Relaxed structures from a DFT study of an adlayer of TaCp on Al-terminated Al3Ta(110)

They can include metastable forms and reference structures, such as a clean host or a free molecule. Learned potentials proposed many of the starting structures, and made any amorphous part.

A slab (Al88C5H5Ta25), relaxed in rev-vdW-DF2 with the first 64 atoms held:
123
Lattice="13.8361 0 0 -3.2695 13.4442 0 0 0 27.5" pbc="T T F"
Al 2.39 0.84 6
Al 9.308 0.84 6
Al 0.252 2.521 6
Al 7.17 2.521 6
Al 5.032 4.201 6
Al 11.95 4.201 6
Al 2.893 5.882 6
Al 9.811 5.882 6
Al 0.755 7.562 6
Al 7.673 7.562 6
Al -1.383 9.243 6
Al 5.535 9.243 6
Al 3.397 10.923 6
Al 10.315 10.923 6
Al 1.259 12.604 6
Al 8.177 12.604 6
Al 0 0 7.36
Ta 6.918 0 7.36
Al 4.78 1.681 7.36
Ta 11.698 1.681 7.36
Ta 2.642 3.361 7.36
Al 9.56 3.361 7.36
Al 0.503 5.042 7.36
Ta 7.421 5.042 7.36
Ta -1.635 6.722 7.36
Al 5.283 6.722 7.36
Ta 3.145 8.403 7.36
Al 10.063 8.403 7.36
Al 1.007 10.083 7.36
Ta 7.925 10.083 7.36
Ta -1.131 11.764 7.36
Al 5.787 11.764 7.36
Al 2.39 0.84 8.72
Al 9.308 0.84 8.72
Al 0.252 2.521 8.72
Al 7.17 2.521 8.72
Al 5.032 4.201 8.72
Al 11.95 4.201 8.72
Al 2.893 5.882 8.72
Al 9.811 5.882 8.72
Al 0.755 7.562 8.72
Al 7.673 7.562 8.72
Al -1.383 9.243 8.72
Al 5.535 9.243 8.72
Al 3.397 10.923 8.72
Al 10.315 10.923 8.72
Al 1.259 12.604 8.72
Al 8.177 12.604 8.72
Ta 0 0 10.079
Al 6.918 0 10.079
Ta 4.78 1.681 10.079
Al 11.698 1.681 10.079
Al 2.642 3.361 10.079
Ta 9.56 3.361 10.079
Ta 0.503 5.042 10.079
Al 7.421 5.042 10.079
Al -1.635 6.722 10.079
Ta 5.283 6.722 10.079
Al 3.145 8.403 10.079
Ta 10.063 8.403 10.079
Ta 1.007 10.083 10.079
Al 7.925 10.083 10.079
Al -1.131 11.764 10.079
Ta 5.787 11.764 10.079
Al 2.39 0.842 11.406
Al 9.306 0.84 11.443
Al 0.256 2.523 11.438
Al 7.171 2.52 11.407
Al 5.032 4.199 11.415
Al 11.949 4.204 11.443
Al 2.888 5.878 11.415
Al 9.812 5.881 11.407
Al 0.752 7.557 11.414
Al 7.675 7.563 11.415
Al -1.385 9.243 11.414
Al 5.538 9.249 11.415
Al 3.401 10.928 11.414
Al 10.313 10.923 11.406
Al 1.258 12.605 11.414
Al 8.175 12.6 11.439
Ta 11.704 1.676 12.636
Ta 6.924 0.011 12.803
Ta 2.631 3.352 12.806
Ta 7.428 5.036 12.794
Ta 12.192 6.714 12.803
Ta 3.144 8.403 12.793
Ta 7.931 10.096 12.806
Ta -1.138 11.769 12.794
Al 13.828 0.006 12.991
Al 4.777 1.681 12.997
Al 9.577 3.348 13.026
Al 0.488 5.027 13.015
Al 5.285 6.721 13.006
Al 10.062 8.405 12.997
Al 1.004 10.085 13.006
Al 5.797 11.781 13.014
Al 2.403 0.831 14.048
Al 7.149 2.534 14.049
Al 9.794 5.899 14.049
Al 10.327 10.913 14.048
Al 5.021 4.204 14.055
Al 2.891 5.881 14.054
Al 0.751 7.563 14.053
Al 7.668 7.572 14.055
Al -1.382 9.237 14.054
Al 5.535 9.245 14.054
Al 3.395 10.928 14.053
Al 1.265 12.604 14.054
Al 9.284 0.84 14.181
Al 0.242 2.514 14.16
Al 11.944 4.224 14.18
Al 8.18 12.614 14.161
Ta 11.657 1.712 15.339
C 12.104 0.563 17.382
H 0.141 1.811 17.408
C 12.892 1.76 17.368
C 11.994 2.874 17.425
H 9.218 12.99 17.41
H 9.88 0.266 17.503
C 10.729 0.944 17.452
C 10.665 2.363 17.468
H 9.755 2.959 17.499
H 12.277 3.922 17.481

A slab (Al88C5H5Ta25), relaxed in rev-vdW-DF2 with the first 64 atoms held:
123
Lattice="13.8361 0 0 -3.2695 13.4442 0 0 0 27.5" pbc="T T F"
Al 2.39 0.84 6
Al 9.308 0.84 6
Al 0.252 2.521 6
Al 7.17 2.521 6
Al 5.032 4.201 6
Al 11.95 4.201 6
Al 2.893 5.882 6
Al 9.811 5.882 6
Al 0.755 7.562 6
Al 7.673 7.562 6
Al -1.383 9.243 6
Al 5.535 9.243 6
Al 3.397 10.923 6
Al 10.315 10.923 6
Al 1.259 12.604 6
Al 8.177 12.604 6
Al 0 0 7.36
Ta 6.918 0 7.36
Al 4.78 1.681 7.36
Ta 11.698 1.681 7.36
Ta 2.642 3.361 7.36
Al 9.56 3.361 7.36
Al 0.503 5.042 7.36
Ta 7.421 5.042 7.36
Ta -1.635 6.722 7.36
Al 5.283 6.722 7.36
Ta 3.145 8.403 7.36
Al 10.063 8.403 7.36
Al 1.007 10.083 7.36
Ta 7.925 10.083 7.36
Ta -1.131 11.764 7.36
Al 5.787 11.764 7.36
Al 2.39 0.84 8.72
Al 9.308 0.84 8.72
Al 0.252 2.521 8.72
Al 7.17 2.521 8.72
Al 5.032 4.201 8.72
Al 11.95 4.201 8.72
Al 2.893 5.882 8.72
Al 9.811 5.882 8.72
Al 0.755 7.562 8.72
Al 7.673 7.562 8.72
Al -1.383 9.243 8.72
Al 5.535 9.243 8.72
Al 3.397 10.923 8.72
Al 10.315 10.923 8.72
Al 1.259 12.604 8.72
Al 8.177 12.604 8.72
Ta 0 0 10.079
Al 6.918 0 10.079
Ta 4.78 1.681 10.079
Al 11.698 1.681 10.079
Al 2.642 3.361 10.079
Ta 9.56 3.361 10.079
Ta 0.503 5.042 10.079
Al 7.421 5.042 10.079
Al -1.635 6.722 10.079
Ta 5.283 6.722 10.079
Al 3.145 8.403 10.079
Ta 10.063 8.403 10.079
Ta 1.007 10.083 10.079
Al 7.925 10.083 10.079
Al -1.131 11.764 10.079
Ta 5.787 11.764 10.079
Al 2.383 0.839 11.405
Al 9.302 0.837 11.416
Al 0.25 2.526 11.413
Al 7.168 2.514 11.416
Al 5.034 4.195 11.413
Al 11.951 4.208 11.416
Al 2.901 5.883 11.406
Al 9.818 5.885 11.416
Al 7.679 7.562 11.413
Al 5.536 9.236 11.405
Al 10.314 10.931 11.405
Al 8.171 12.605 11.413
Al 0.757 7.547 11.45
Al -1.398 9.241 11.453
Al 3.412 10.925 11.45
Al 1.257 12.619 11.453
Al 1.007 10.083 12.707
Ta 6.925 0.008 12.79
Ta 11.697 1.681 12.797
Ta 2.642 3.36 12.794
Ta 7.422 5.041 12.797
Ta 12.195 6.714 12.789
Ta 3.159 8.391 12.792
Ta 7.926 10.083 12.794
Ta -1.146 11.775 12.791
Al 13.826 0.008 13.009
Al 4.774 1.654 13.028
Al 9.56 3.361 12.997
Al 0.509 5.067 13.027
Al 5.293 6.714 13.01
Al 10.088 8.415 13.029
Al 5.764 11.752 13.027
Al 2.376 0.844 14.034
Al 2.906 5.877 14.035
Al 5.542 9.231 14.035
Al 10.308 10.935 14.034
Al 9.303 0.835 14.051
Al 0.249 2.529 14.051
Al 7.166 2.515 14.051
Al 5.033 4.193 14.051
Al 11.953 4.207 14.051
Al 9.816 5.887 14.051
Al 7.682 7.562 14.051
Al 8.168 12.604 14.052
Al 0.761 7.612 14.169
Al -1.333 9.266 14.177
Al 3.352 10.906 14.168
Al 1.248 12.551 14.176
Ta 1.02 10.077 15.336
H 2.827 8.576 17.389
C 0.617 8.922 17.411
C 1.993 9.275 17.413
C -0.148 10.131 17.383
H -1.23 10.202 17.441
C 2.099 10.692 17.389
C 0.772 11.233 17.369
H 3.021 11.265 17.424
H 0.511 12.286 17.428
H 0.216 7.914 17.453

A slab (Al88C5H5Ta25), relaxed in rev-vdW-DF2 with the first 64 atoms held:
123
Lattice="13.8361 0 0 -3.2695 13.4442 0 0 0 27.5" pbc="T T F"
Al 2.39 0.84 6
Al 9.308 0.84 6
Al 0.252 2.521 6
Al 7.17 2.521 6
Al 5.032 4.201 6
Al 11.95 4.201 6
Al 2.893 5.882 6
Al 9.811 5.882 6
Al 0.755 7.562 6
Al 7.673 7.562 6
Al -1.383 9.243 6
Al 5.535 9.243 6
Al 3.397 10.923 6
Al 10.315 10.923 6
Al 1.259 12.604 6
Al 8.177 12.604 6
Al 0 0 7.36
Ta 6.918 0 7.36
Al 4.78 1.681 7.36
Ta 11.698 1.681 7.36
Ta 2.642 3.361 7.36
Al 9.56 3.361 7.36
Al 0.503 5.042 7.36
Ta 7.421 5.042 7.36
Ta -1.635 6.722 7.36
Al 5.283 6.722 7.36
Ta 3.145 8.403 7.36
Al 10.063 8.403 7.36
Al 1.007 10.083 7.36
Ta 7.925 10.083 7.36
Ta -1.131 11.764 7.36
Al 5.787 11.764 7.36
Al 2.39 0.84 8.72
Al 9.308 0.84 8.72
Al 0.252 2.521 8.72
Al 7.17 2.521 8.72
Al 5.032 4.201 8.72
Al 11.95 4.201 8.72
Al 2.893 5.882 8.72
Al 9.811 5.882 8.72
Al 0.755 7.562 8.72
Al 7.673 7.562 8.72
Al -1.383 9.243 8.72
Al 5.535 9.243 8.72
Al 3.397 10.923 8.72
Al 10.315 10.923 8.72
Al 1.259 12.604 8.72
Al 8.177 12.604 8.72
Ta 0 0 10.079
Al 6.918 0 10.079
Ta 4.78 1.681 10.079
Al 11.698 1.681 10.079
Al 2.642 3.361 10.079
Ta 9.56 3.361 10.079
Ta 0.503 5.042 10.079
Al 7.421 5.042 10.079
Al -1.635 6.722 10.079
Ta 5.283 6.722 10.079
Al 3.145 8.403 10.079
Ta 10.063 8.403 10.079
Ta 1.007 10.083 10.079
Al 7.925 10.083 10.079
Al -1.131 11.764 10.079
Ta 5.787 11.764 10.079
Al 2.395 0.845 11.414
Al 9.306 0.839 11.405
Al 0.251 2.522 11.414
Al 7.168 2.516 11.438
Al 5.029 4.201 11.443
Al 11.95 4.203 11.405
Al 2.895 5.881 11.407
Al 9.816 5.884 11.438
Al 0.755 7.56 11.415
Al 7.673 7.565 11.443
Al -1.388 9.239 11.415
Al 5.536 9.242 11.407
Al 3.399 10.924 11.415
Al 10.312 10.918 11.414
Al 1.261 12.61 11.415
Al 8.175 12.604 11.415
Ta 7.428 5.037 12.636
Ta 6.925 0.013 12.806
Ta 11.691 1.686 12.794
Ta 2.648 3.372 12.803
Ta 12.19 6.713 12.806
Ta 3.152 8.397 12.794
Ta 7.916 10.075 12.803
Ta -1.132 11.764 12.793
Al 13.833 0.002 13.006
Al 4.791 1.698 13.014
Al 9.552 3.367 12.992
Al 0.501 5.042 12.997
Al 5.3 6.708 13.027
Al 10.048 8.388 13.016
Al 1.009 10.082 13.005
Al 5.785 11.765 12.997
Al 9.321 0.829 14.047
Al 11.963 4.191 14.047
Al 2.872 5.895 14.049
Al 5.517 9.26 14.049
Al 2.389 0.844 14.053
Al 0.258 2.521 14.055
Al 0.745 7.565 14.055
Al -1.385 9.242 14.054
Al 3.392 10.933 14.055
Al 10.311 10.924 14.053
Al 1.259 12.606 14.054
Al 8.178 12.597 14.055
Al 7.174 2.53 14.161
Al 5.009 4.201 14.183
Al 9.803 5.876 14.16
Al 7.668 7.585 14.181
Ta 7.384 5.072 15.339
H 8.215 2.897 17.399
C 7.838 3.915 17.375
C 8.633 5.107 17.36
H 9.718 5.152 17.392
C 7.741 6.227 17.426
H 5.614 3.631 17.512
C 6.465 4.304 17.455
C 6.41 5.724 17.476
H 5.504 6.325 17.514
H 8.031 7.273 17.483

A slab (Al88C5H5Ta25), relaxed in rev-vdW-DF2 with the first 64 atoms held:
123
Lattice="13.8361 0 0 -3.2695 13.4442 0 0 0 27.5" pbc="T T F"
Al 2.39 0.84 6
Al 9.308 0.84 6
Al 0.252 2.521 6
Al 7.17 2.521 6
Al 5.032 4.201 6
Al 11.95 4.201 6
Al 2.893 5.882 6
Al 9.811 5.882 6
Al 0.755 7.562 6
Al 7.673 7.562 6
Al -1.383 9.243 6
Al 5.535 9.243 6
Al 3.397 10.923 6
Al 10.315 10.923 6
Al 1.259 12.604 6
Al 8.177 12.604 6
Al 0 0 7.36
Ta 6.918 0 7.36
Al 4.78 1.681 7.36
Ta 11.698 1.681 7.36
Ta 2.642 3.361 7.36
Al 9.56 3.361 7.36
Al 0.503 5.042 7.36
Ta 7.421 5.042 7.36
Ta -1.635 6.722 7.36
Al 5.283 6.722 7.36
Ta 3.145 8.403 7.36
Al 10.063 8.403 7.36
Al 1.007 10.083 7.36
Ta 7.925 10.083 7.36
Ta -1.131 11.764 7.36
Al 5.787 11.764 7.36
Al 2.39 0.84 8.72
Al 9.308 0.84 8.72
Al 0.252 2.521 8.72
Al 7.17 2.521 8.72
Al 5.032 4.201 8.72
Al 11.95 4.201 8.72
Al 2.893 5.882 8.72
Al 9.811 5.882 8.72
Al 0.755 7.562 8.72
Al 7.673 7.562 8.72
Al -1.383 9.243 8.72
Al 5.535 9.243 8.72
Al 3.397 10.923 8.72
Al 10.315 10.923 8.72
Al 1.259 12.604 8.72
Al 8.177 12.604 8.72
Ta 0 0 10.079
Al 6.918 0 10.079
Ta 4.78 1.681 10.079
Al 11.698 1.681 10.079
Al 2.642 3.361 10.079
Ta 9.56 3.361 10.079
Ta 0.503 5.042 10.079
Al 7.421 5.042 10.079
Al -1.635 6.722 10.079
Ta 5.283 6.722 10.079
Al 3.145 8.403 10.079
Ta 10.063 8.403 10.079
Ta 1.007 10.083 10.079
Al 7.925 10.083 10.079
Al -1.131 11.764 10.079
Ta 5.787 11.764 10.079
Al 2.388 0.833 11.416
Al 9.306 0.846 11.413
Al 0.254 2.515 11.413
Al 7.172 2.528 11.416
Al 5.038 4.205 11.416
Al 11.957 4.202 11.405
Al 2.899 5.881 11.413
Al 0.756 7.555 11.405
Al 5.534 9.25 11.405
Al 3.391 10.924 11.413
Al 1.252 12.6 11.416
Al 8.169 12.603 11.406
Al 9.813 5.867 11.452
Al 7.658 7.56 11.451
Al -1.368 9.245 11.452
Al 10.313 10.938 11.451
Al 10.063 8.403 12.707
Ta 6.918 0 12.797
Ta 11.698 1.681 12.794
Ta 2.642 3.36 12.797
Ta 7.415 5.033 12.789
Ta -1.62 6.71 12.791
Ta 3.145 8.403 12.794
Ta 7.911 10.094 12.792
Ta -1.125 11.772 12.789
Al 4.78 1.68 12.997
Al 9.566 3.387 13.028
Al 0.514 5.033 13.009
Al 5.306 6.733 13.027
Al 0.983 10.071 13.028
Al 5.777 11.771 13.01
Al 10.561 13.418 13.028
Al 11.964 4.197 14.034
Al 0.763 7.55 14.034
Al 5.528 9.254 14.035
Al 8.164 12.608 14.035
Al 2.386 0.834 14.051
Al 9.307 0.848 14.051
Al 0.254 2.512 14.051
Al 7.174 2.526 14.051
Al 5.036 4.206 14.051
Al 2.902 5.881 14.052
Al 3.388 10.923 14.051
Al 1.254 12.598 14.051
Al 9.822 5.932 14.174
Al 7.719 7.578 14.17
Al -1.432 9.219 14.175
Al 10.309 10.872 14.172
Ta 10.054 8.402 15.336
H 10.501 6.157 17.407
C 10.276 7.218 17.355
H 8.026 7.265 17.422
C 8.968 7.805 17.383
H -1.523 8.176 17.425
C 11.233 8.287 17.379
C 9.125 9.218 17.424
C 10.512 9.52 17.424
H 8.317 9.947 17.413
H 10.951 10.513 17.471

A slab (Al88C10H10Ta26), relaxed in rev-vdW-DF2 with the first 64 atoms held:
134
Lattice="13.8361 0 0 -3.2695 13.4442 0 0 0 27.5" pbc="T T F"
Al 2.39 0.84 6
Al 9.308 0.84 6
Al 0.252 2.521 6
Al 7.17 2.521 6
Al 5.032 4.201 6
Al 11.95 4.201 6
Al 2.893 5.882 6
Al 9.811 5.882 6
Al 0.755 7.562 6
Al 7.673 7.562 6
Al -1.383 9.243 6
Al 5.535 9.243 6
Al 3.397 10.923 6
Al 10.315 10.923 6
Al 1.259 12.604 6
Al 8.177 12.604 6
Al 0 0 7.36
Ta 6.918 0 7.36
Al 4.78 1.681 7.36
Ta 11.698 1.681 7.36
Ta 2.642 3.361 7.36
Al 9.56 3.361 7.36
Al 0.503 5.042 7.36
Ta 7.421 5.042 7.36
Ta -1.635 6.722 7.36
Al 5.283 6.722 7.36
Ta 3.145 8.403 7.36
Al 10.063 8.403 7.36
Al 1.007 10.083 7.36
Ta 7.925 10.083 7.36
Ta -1.131 11.764 7.36
Al 5.787 11.764 7.36
Al 2.39 0.84 8.72
Al 9.308 0.84 8.72
Al 0.252 2.521 8.72
Al 7.17 2.521 8.72
Al 5.032 4.201 8.72
Al 11.95 4.201 8.72
Al 2.893 5.882 8.72
Al 9.811 5.882 8.72
Al 0.755 7.562 8.72
Al 7.673 7.562 8.72
Al -1.383 9.243 8.72
Al 5.535 9.243 8.72
Al 3.397 10.923 8.72
Al 10.315 10.923 8.72
Al 1.259 12.604 8.72
Al 8.177 12.604 8.72
Ta 0 0 10.079
Al 6.918 0 10.079
Ta 4.78 1.681 10.079
Al 11.698 1.681 10.079
Al 2.642 3.361 10.079
Ta 9.56 3.361 10.079
Ta 0.503 5.042 10.079
Al 7.421 5.042 10.079
Al -1.635 6.722 10.079
Ta 5.283 6.722 10.079
Al 3.145 8.403 10.079
Ta 10.063 8.403 10.079
Ta 1.007 10.083 10.079
Al 7.925 10.083 10.079
Al -1.131 11.764 10.079
Ta 5.787 11.764 10.079
Al 9.308 0.835 11.407
Al 0.254 2.525 11.436
Al 7.182 2.526 11.433
Al 11.948 4.203 11.404
Al 2.89 5.878 11.423
Al 9.808 5.882 11.418
Al 0.752 7.563 11.402
Al 7.672 7.559 11.415
Al -1.385 9.246 11.417
Al 5.537 9.241 11.412
Al 3.402 10.924 11.404
Al 10.317 10.926 11.414
Al 1.257 12.592 11.419
Al 8.179 12.604 11.412
Al 2.375 0.829 11.477
Al 5.039 4.22 11.479
Al 4.794 1.682 12.733
Ta 2.652 3.353 12.732
Ta 11.698 1.685 12.793
Ta 7.421 5.056 12.782
Ta -1.626 6.714 12.795
Ta 3.141 8.398 12.791
Ta 7.919 10.088 12.797
Ta -1.147 11.759 12.781
Ta 3.648 13.439 12.785
Al 0.015 0.008 13.011
Al 9.54 3.364 13.01
Al 0.506 5.034 13.013
Al 5.286 6.709 13.011
Al 10.064 8.402 12.997
Al 0.997 10.097 13.005
Al 5.784 11.768 13.012
Al 9.305 0.854 14.038
Al 11.924 4.204 14.037
Al 0.742 7.585 14.031
Al 3.387 10.921 14.029
Al 0.211 2.491 14.139
Al 7.113 2.543 14.13
Al 2.921 5.928 14.102
Al 9.796 5.881 14.058
Al 7.67 7.563 14.055
Al 5.527 9.246 14.053
Al -1.388 9.256 14.058
Al 10.313 10.927 14.053
Al 8.171 12.613 14.053
Al 1.211 12.656 14.085
Al 2.397 0.832 14.284
Al 5.059 4.187 14.298
Ta 4.749 1.666 15.434
Ta 2.488 3.515 15.469
H 0.002 5.235 16.176
H 3.939 13.382 16.27
C 0.826 4.76 16.707
C 6.358 0.404 16.756
H 2.348 6.409 16.829
H 1.558 12.203 16.762
C 2.076 5.373 17.014
C 1.818 13.241 16.964
C 6.31 1.729 17.275
H 7.137 2.433 17.318
H -0.01 2.747 17.257
C 0.827 3.44 17.252
C 4.249 0.747 17.613
C 2.862 4.423 17.722
C 5.005 1.938 17.812
H 3.227 0.559 17.924
C 2.093 3.235 17.872
H 3.861 4.611 18.104
H 4.684 2.82 18.348
H 2.386 2.348 18.421

A slab (Al88C10H10Ta26), relaxed in rev-vdW-DF2 with the first 64 atoms held:
134
Lattice="13.8361 0 0 -3.2695 13.4442 0 0 0 27.5" pbc="T T F"
Al 2.39 0.84 6
Al 9.308 0.84 6
Al 0.252 2.521 6
Al 7.17 2.521 6
Al 5.032 4.201 6
Al 11.95 4.201 6
Al 2.893 5.882 6
Al 9.811 5.882 6
Al 0.755 7.562 6
Al 7.673 7.562 6
Al -1.383 9.243 6
Al 5.535 9.243 6
Al 3.397 10.923 6
Al 10.315 10.923 6
Al 1.259 12.604 6
Al 8.177 12.604 6
Al 0 0 7.36
Ta 6.918 0 7.36
Al 4.78 1.681 7.36
Ta 11.698 1.681 7.36
Ta 2.642 3.361 7.36
Al 9.56 3.361 7.36
Al 0.503 5.042 7.36
Ta 7.421 5.042 7.36
Ta -1.635 6.722 7.36
Al 5.283 6.722 7.36
Ta 3.145 8.403 7.36
Al 10.063 8.403 7.36
Al 1.007 10.083 7.36
Ta 7.925 10.083 7.36
Ta -1.131 11.764 7.36
Al 5.787 11.764 7.36
Al 2.39 0.84 8.72
Al 9.308 0.84 8.72
Al 0.252 2.521 8.72
Al 7.17 2.521 8.72
Al 5.032 4.201 8.72
Al 11.95 4.201 8.72
Al 2.893 5.882 8.72
Al 9.811 5.882 8.72
Al 0.755 7.562 8.72
Al 7.673 7.562 8.72
Al -1.383 9.243 8.72
Al 5.535 9.243 8.72
Al 3.397 10.923 8.72
Al 10.315 10.923 8.72
Al 1.259 12.604 8.72
Al 8.177 12.604 8.72
Ta 0 0 10.079
Al 6.918 0 10.079
Ta 4.78 1.681 10.079
Al 11.698 1.681 10.079
Al 2.642 3.361 10.079
Ta 9.56 3.361 10.079
Ta 0.503 5.042 10.079
Al 7.421 5.042 10.079
Al -1.635 6.722 10.079
Ta 5.283 6.722 10.079
Al 3.145 8.403 10.079
Ta 10.063 8.403 10.079
Ta 1.007 10.083 10.079
Al 7.925 10.083 10.079
Al -1.131 11.764 10.079
Ta 5.787 11.764 10.079
Al 9.309 0.835 11.404
Al 0.255 2.525 11.424
Al 7.181 2.525 11.42
Al 11.948 4.204 11.402
Al 2.891 5.878 11.436
Al 9.809 5.883 11.417
Al 0.754 7.564 11.403
Al 7.672 7.559 11.414
Al -1.384 9.246 11.418
Al 5.536 9.24 11.412
Al 3.402 10.924 11.407
Al 10.318 10.925 11.415
Al 1.256 12.59 11.432
Al 8.179 12.603 11.412
Al 2.373 0.828 11.479
Al 5.039 4.218 11.477
Al 4.784 1.666 12.733
Ta 2.653 3.352 12.732
Ta 6.923 0.001 12.784
Ta 11.702 1.686 12.791
Ta 7.422 5.057 12.781
Ta -1.624 6.715 12.795
Ta 3.142 8.4 12.792
Ta 7.919 10.087 12.797
Ta -1.145 11.76 12.782
Al 0.014 0 13.012
Al 9.544 3.366 13.006
Al 0.512 5.041 13.013
Al 5.28 6.705 13.011
Al 10.064 8.402 12.997
Al 1 10.101 13.009
Al 5.783 11.765 13.012
Al 9.308 0.85 14.03
Al 11.926 4.209 14.032
Al 0.747 7.586 14.037
Al 3.383 10.921 14.036
Al 0.215 2.484 14.104
Al 7.109 2.553 14.087
Al 2.914 5.927 14.138
Al 9.798 5.883 14.058
Al 7.669 7.563 14.053
Al 5.526 9.246 14.053
Al -1.386 9.257 14.058
Al 10.314 10.926 14.055
Al 8.172 12.611 14.053
Al 1.223 12.652 14.126
Al 2.411 0.817 14.298
Al 5.044 4.195 14.286
Ta 4.789 1.707 15.434
Ta 2.462 3.473 15.47
H 0.228 5.504 16.188
H 3.76 13.14 16.264
C 0.878 4.807 16.715
C 6.381 0.416 16.752
H 7.638 2.278 16.768
H -0.386 2.953 16.832
C 6.686 1.79 16.967
C 0.563 3.45 17.018
C 5.08 0.161 17.268
C 2.165 5.101 17.258
H 2.653 6.072 17.266
H 1.311 12.641 17.306
C 5.57 2.389 17.618
C 1.666 2.895 17.722
C 4.58 1.383 17.81
H 5.522 3.427 17.933
C 2.651 3.912 17.874
H 1.709 1.878 18.099
H 3.647 1.493 18.345
H 3.582 3.824 18.421

A slab (Al88C10H10Ta26), relaxed in rev-vdW-DF2 with the first 64 atoms held:
134
Lattice="13.8361 0 0 -3.2695 13.4442 0 0 0 27.5" pbc="T T F"
Al 2.39 0.84 6
Al 9.308 0.84 6
Al 0.252 2.521 6
Al 7.17 2.521 6
Al 5.032 4.201 6
Al 11.95 4.201 6
Al 2.893 5.882 6
Al 9.811 5.882 6
Al 0.755 7.562 6
Al 7.673 7.562 6
Al -1.383 9.243 6
Al 5.535 9.243 6
Al 3.397 10.923 6
Al 10.315 10.923 6
Al 1.259 12.604 6
Al 8.177 12.604 6
Al 0 0 7.36
Ta 6.918 0 7.36
Al 4.78 1.681 7.36
Ta 11.698 1.681 7.36
Ta 2.642 3.361 7.36
Al 9.56 3.361 7.36
Al 0.503 5.042 7.36
Ta 7.421 5.042 7.36
Ta -1.635 6.722 7.36
Al 5.283 6.722 7.36
Ta 3.145 8.403 7.36
Al 10.063 8.403 7.36
Al 1.007 10.083 7.36
Ta 7.925 10.083 7.36
Ta -1.131 11.764 7.36
Al 5.787 11.764 7.36
Al 2.39 0.84 8.72
Al 9.308 0.84 8.72
Al 0.252 2.521 8.72
Al 7.17 2.521 8.72
Al 5.032 4.201 8.72
Al 11.95 4.201 8.72
Al 2.893 5.882 8.72
Al 9.811 5.882 8.72
Al 0.755 7.562 8.72
Al 7.673 7.562 8.72
Al -1.383 9.243 8.72
Al 5.535 9.243 8.72
Al 3.397 10.923 8.72
Al 10.315 10.923 8.72
Al 1.259 12.604 8.72
Al 8.177 12.604 8.72
Ta 0 0 10.079
Al 6.918 0 10.079
Ta 4.78 1.681 10.079
Al 11.698 1.681 10.079
Al 2.642 3.361 10.079
Ta 9.56 3.361 10.079
Ta 0.503 5.042 10.079
Al 7.421 5.042 10.079
Al -1.635 6.722 10.079
Ta 5.283 6.722 10.079
Al 3.145 8.403 10.079
Ta 10.063 8.403 10.079
Ta 1.007 10.083 10.079
Al 7.925 10.083 10.079
Al -1.131 11.764 10.079
Ta 5.787 11.764 10.079
Al 2.391 0.842 11.442
Al 9.305 0.833 11.418
Al 0.256 2.526 11.408
Al 7.163 2.515 11.418
Al 5.028 4.196 11.408
Al 11.957 4.206 11.418
Al 2.893 5.879 11.439
Al 9.815 5.889 11.418
Al 0.752 7.559 11.439
Al 7.678 7.567 11.409
Al -1.385 9.237 11.435
Al 5.538 9.244 11.438
Al 3.4 10.928 11.439
Al 10.313 10.922 11.441
Al 1.263 12.607 11.436
Al 8.173 12.599 11.409
Ta 3.137 8.41 12.637
Ta -1.122 11.754 12.636
Ta 11.707 1.674 12.795
Ta 2.643 3.359 12.809
Ta 7.414 5.046 12.796
Ta -1.614 6.744 12.818
Ta 7.927 10.082 12.808
Ta 3.632 13.42 12.818
Al 4.768 1.66 13.005
Al 9.561 3.36 13.01
Al 0.517 5.059 13.005
Al 5.266 6.735 13.034
Al 10.079 8.418 13.007
Al 1.008 10.082 12.983
Al 5.774 11.747 13.007
Al -3.25 13.429 13.029
Al 5.047 4.18 14.049
Al 7.697 7.552 14.049
Al 9.298 0.839 14.059
Al 0.242 2.536 14.05
Al 7.174 2.506 14.059
Al 11.949 4.212 14.059
Al 9.826 5.881 14.059
Al 8.16 12.611 14.05
Al 2.384 0.864 14.175
Al 2.901 5.845 14.168
Al 0.783 7.56 14.179
Al 5.574 9.245 14.163
Al -1.389 9.255 14.168
Al 3.407 10.899 14.177
Al 10.288 10.923 14.17
Al 1.245 12.606 14.172
Ta 3.224 8.347 15.341
Ta -1.172 11.788 15.341
H 4.902 6.534 17.261
C 4.182 7.346 17.338
C 4.491 8.737 17.341
H 5.488 9.169 17.345
H 0.604 0.17 17.395
C 2.772 7.2 17.449
C 3.258 9.461 17.442
C -1.183 10.596 17.397
H 10.44 11.013 17.398
C -2.378 11.389 17.37
C -1.99 12.762 17.408
H 3.294 0.287 17.522
H 2.228 6.261 17.49
C 2.196 8.502 17.505
H -1.143 9.512 17.458
H 3.166 10.538 17.549
H 0.978 11.212 17.511
C -0.069 11.493 17.456
C -0.572 12.824 17.473
H 1.138 8.72 17.625
